Computed properties of Ba3TaN3 (Cmcm)

This crystal was modelled from Ca3TaN3 (Cmcm; itself a constructed crystal) by replacing Ca by Ba.

Structure relaxed by r2SCAN in our DFT code. Also run on that structure: the hybrid HSE06 (VASP). Relaxed separately: PBEsol (our DFT code) and the machine-learned potential MACE-MPA-0.

Computing times, on virtual CPUs of a shared AMD EPYC server
Method | k-points | One run
r2SCAN (our DFT code) | 4×4×5 | 84 s on 1 CPU
PBEsol (our DFT code) | 4×4×5 | 40 s on 1 CPU
mBJ (VASP) | 4×4×5 | not given
HSE06 (VASP) | 2×2×3 | not given
HSE12s (VASP) | 2×2×3 | not given
MACE-MPA-0 | n/a | under 1 s on 1 CPU
One run is the wall time to compute the 14-atom cell from scratch, at fixed geometry with those k-points, plus any analysis of its bands, orbitals and charges, which differs between methods.

data_Ba3TaN3
_symmetry_space_group_name_H-M 'Cmcm'
_symmetry_Int_Tables_number 63
_cell_length_a 9.435
_cell_length_b 11.674
_cell_length_c 5.929
_cell_angle_alpha 90
_cell_angle_beta 90
_cell_angle_gamma 90
loop_
_atom_site_label
_atom_site_fract_x
_atom_site_fract_y
_atom_site_fract_z
N1 0 0.1327 0.25
N2 0.1842 0.3741 0.25
Ba1 0 0.1092 0.75
Ba2 0.2951 0.1125 0.25
Ta1 0 0.3001 0.25

Ba has 5 N at 2.79 to 3.23 Å; Ta has 3 N at 1.94 to 1.95 Å.

At 0 K, r2SCAN finds a vibration that is very soft or unstable.

Property | r2SCAN | HSE06 | PBEsol | MACE-MPA-0
Band gap (eV) | 0.65 | 1.11 | 0.35 | n/a
Formation energy (eV/atom) | −0.983 | n/a | −0.870 | −0.774
Volume per atom (Å³) | 23.33 | n/a | 22.53 | 23.52
Harmonic-mean electron mass (m_e) | 0.426 | n/a | 0.326 | n/a
Harmonic-mean hole mass (m_e) | 0.95 | n/a | 0.58 | n/a
Highest TO phonon at Γ (cm⁻¹) | 770 | n/a | 765 | 693

In r2SCAN the gap is nearly direct; the conduction edge is mainly Ba d.